Relaxed structures from a DFT study of pyridine adsorbed on 4H-SiC(0001), with one H on each top Si atom

They can include metastable forms and reference structures, such as a clean host or a free molecule. Learned potentials proposed many of the starting structures, and made any amorphous part.

A slab (C53H29NSi48), relaxed in r2SCAN+rVV10 with the first 36 atoms held:
131
Lattice="10.6518 0 0 -5.3259 9.2248 0 0 0 32" pbc="T T F"
H 0 0 5
H 5.326 0 5
H 2.663 1.537 5
H 7.989 1.537 5
H 0 3.075 5
H 5.326 3.075 5
H -2.663 4.612 5
H 2.663 4.612 5
H 0 6.15 5
H 5.326 6.15 5
H -2.663 7.687 5
H 2.663 7.687 5
C 0 0 6.098
C 5.326 0 6.098
C 2.663 1.537 6.098
C 7.989 1.537 6.098
C 0 3.075 6.098
C 5.326 3.075 6.098
C -2.663 4.612 6.098
C 2.663 4.612 6.098
C 0 6.15 6.098
C 5.326 6.15 6.098
C -2.663 7.687 6.098
C 2.663 7.687 6.098
Si 3.551 0 6.729
Si 8.877 0 6.729
Si 0.888 1.537 6.729
Si 6.213 1.537 6.729
Si -1.775 3.075 6.729
Si 3.551 3.075 6.729
Si 0.888 4.612 6.729
Si 6.213 4.612 6.729
Si -1.775 6.15 6.729
Si 3.551 6.15 6.729
Si -4.438 7.687 6.729
Si 0.888 7.687 6.729
C 3.551 0 8.617
C 8.877 0 8.617
C 0.888 1.537 8.617
C 6.214 1.537 8.617
C -1.775 3.075 8.617
C 3.551 3.075 8.617
C 0.888 4.612 8.617
C 6.214 4.612 8.617
C -1.775 6.15 8.617
C 3.551 6.15 8.617
C -4.438 7.687 8.617
C 0.888 7.687 8.617
Si 0 0 9.246
Si 5.326 0 9.246
Si 2.663 1.537 9.246
Si 7.989 1.537 9.246
Si 0 3.075 9.246
Si 5.326 3.075 9.246
Si -2.663 4.612 9.246
Si 2.663 4.612 9.246
Si 0 6.15 9.246
Si 5.326 6.15 9.246
Si -2.663 7.687 9.246
Si 2.663 7.687 9.246
C 0 0 11.13
C 5.326 0 11.129
C 2.663 1.537 11.129
C 7.989 1.537 11.129
C 0 3.075 11.129
C 5.326 3.075 11.129
C -2.663 4.612 11.129
C 2.663 4.612 11.129
C 5.326 6.15 11.129
C 0 6.15 11.129
C -2.663 7.688 11.129
C 2.663 7.687 11.129
Si 1.775 0 11.764
Si 7.101 0 11.764
Si -0.887 1.537 11.764
Si 4.438 1.537 11.763
Si 1.776 3.075 11.763
Si 7.101 3.075 11.763
Si -0.887 4.612 11.763
Si 4.439 4.613 11.764
Si 1.776 6.15 11.763
Si -3.551 6.15 11.765
Si -0.888 7.687 11.764
Si 4.439 7.687 11.765
C 1.775 0 13.657
C 7.101 0 13.656
C -0.888 1.538 13.656
C 4.438 1.537 13.656
C 1.776 3.075 13.656
C 7.101 3.075 13.654
C -0.887 4.613 13.654
C 4.439 4.612 13.656
C 1.776 6.15 13.656
C -3.551 6.151 13.655
C -0.888 7.687 13.656
C 4.439 7.688 13.657
Si 0 0 14.274
Si 5.326 -0.001 14.271
Si 2.663 1.537 14.272
Si 7.989 1.538 14.271
Si 0 3.076 14.271
Si 5.327 3.075 14.271
Si -2.663 4.613 14.273
Si 2.664 4.612 14.271
Si 0 6.15 14.271
Si 5.327 6.15 14.277
Si -2.663 7.687 14.277
Si 2.664 7.687 14.272
H -0.001 0.002 15.765
H 5.327 0 15.763
H 2.664 1.539 15.763
H 7.988 1.537 15.762
H 0.002 3.076 15.762
H 5.324 3.071 15.762
H -2.661 4.61 15.756
H 2.663 4.612 15.763
H 0.004 6.15 15.762
H 5.325 6.151 15.766
H -2.663 7.689 15.766
H 2.662 7.687 15.763
H 5.548 4.721 18.213
N 7.262 5.86 18.212
H -1.563 6.806 18.213
C 7.29 3.462 18.34
C -1.306 4.673 18.34
C 6.634 4.684 18.255
C -2.057 5.839 18.255
H -1.425 2.525 18.442
H 6.723 2.539 18.364
C -1.975 3.457 18.384
H -0.224 4.721 18.364

A slab (C53H29NSi48), relaxed in r2SCAN+rVV10 with the first 36 atoms held:
131
Lattice="10.6518 0 0 -5.3259 9.2248 0 0 0 32" pbc="T T F"
H 0 0 5
H 5.326 0 5
H 2.663 1.537 5
H 7.989 1.537 5
H 0 3.075 5
H 5.326 3.075 5
H -2.663 4.612 5
H 2.663 4.612 5
H 0 6.15 5
H 5.326 6.15 5
H -2.663 7.687 5
H 2.663 7.687 5
C 0 0 6.098
C 5.326 0 6.098
C 2.663 1.537 6.098
C 7.989 1.537 6.098
C 0 3.075 6.098
C 5.326 3.075 6.098
C -2.663 4.612 6.098
C 2.663 4.612 6.098
C 0 6.15 6.098
C 5.326 6.15 6.098
C -2.663 7.687 6.098
C 2.663 7.687 6.098
Si 3.551 0 6.729
Si 8.877 0 6.729
Si 0.888 1.537 6.729
Si 6.213 1.537 6.729
Si -1.775 3.075 6.729
Si 3.551 3.075 6.729
Si 0.888 4.612 6.729
Si 6.213 4.612 6.729
Si -1.775 6.15 6.729
Si 3.551 6.15 6.729
Si -4.438 7.687 6.729
Si 0.888 7.687 6.729
C 3.55 0 8.617
C 8.876 0 8.617
C 0.887 1.537 8.617
C 6.213 1.537 8.617
C -1.775 3.075 8.617
C 3.55 3.075 8.617
C 0.887 4.612 8.617
C 6.213 4.612 8.617
C -1.776 6.15 8.617
C 3.55 6.15 8.617
C -4.438 7.687 8.617
C 0.887 7.687 8.617
Si 0 0 9.246
Si 5.326 0 9.246
Si 2.663 1.537 9.246
Si 7.989 1.537 9.246
Si 0 3.075 9.246
Si 5.326 3.075 9.246
Si -2.663 4.612 9.246
Si 2.663 4.612 9.246
Si 0 6.15 9.246
Si 5.326 6.15 9.246
Si -2.663 7.687 9.246
Si 2.663 7.687 9.246
C -0.001 0 11.129
C 5.325 0 11.13
C 2.662 1.537 11.129
C 7.988 1.537 11.129
C 0 3.075 11.129
C 5.325 3.075 11.129
C -2.664 4.612 11.129
C 2.662 4.612 11.129
C 5.325 6.15 11.129
C 0 6.15 11.13
C -2.663 7.687 11.129
C 2.662 7.687 11.129
Si 1.775 0 11.764
Si 7.1 0 11.764
Si -0.888 1.538 11.764
Si 4.438 1.537 11.764
Si 1.775 3.075 11.764
Si 7.101 3.075 11.763
Si -0.888 4.613 11.764
Si 4.438 4.612 11.763
Si 1.774 6.15 11.764
Si -3.551 6.15 11.764
Si -0.888 7.687 11.766
Si 4.438 7.688 11.763
C 1.774 0 13.656
C 7.1 0 13.656
C -0.889 1.538 13.657
C 4.437 1.537 13.656
C 1.775 3.075 13.657
C 7.1 3.074 13.654
C -0.888 4.612 13.655
C 4.438 4.612 13.656
C 1.775 6.15 13.657
C -3.552 6.151 13.655
C -0.889 7.687 13.658
C 4.437 7.688 13.655
Si -0.001 0 14.271
Si 5.325 -0.001 14.274
Si 2.662 1.537 14.272
Si 7.987 1.538 14.271
Si -0.001 3.076 14.272
Si 5.325 3.074 14.271
Si 2.662 4.613 14.271
Si 7.988 4.612 14.273
Si -0.001 6.149 14.278
Si 5.326 6.15 14.27
Si -2.664 7.687 14.277
Si 2.662 7.687 14.272
H 5.326 0.003 15.765
H 2.662 1.538 15.763
H 7.987 1.536 15.763
H 0.001 3.075 15.763
H 5.323 3.073 15.761
H 2.663 4.612 15.763
H 7.985 4.607 15.756
H 0.001 6.148 15.767
H 5.319 6.154 15.761
H -2.666 7.691 15.766
H 2.664 7.688 15.763
H 5.324 9.224 15.763
C -3.372 5.849 18.23
N -2.038 5.846 18.221
H -3.847 6.824 18.167
C -1.432 4.66 18.291
H -0.345 4.678 18.276
C 6.507 4.696 18.308
H 5.426 4.763 18.304
H 6.585 2.547 18.434
H 9.089 2.517 18.419
C 8.54 3.45 18.371
C 7.153 3.469 18.38
